Relaxed crystal structures

ZnO (P63/mmc), relaxed in r2SCAN+rVV10:
{"group": "P6_3/mmc", "cell": {"a": 3.411, "c": 4.45}, "sites": [["Zn", "2c", "1/3", "2/3", 0.25], ["O", "2d", "1/3", "2/3", 0.75]]}
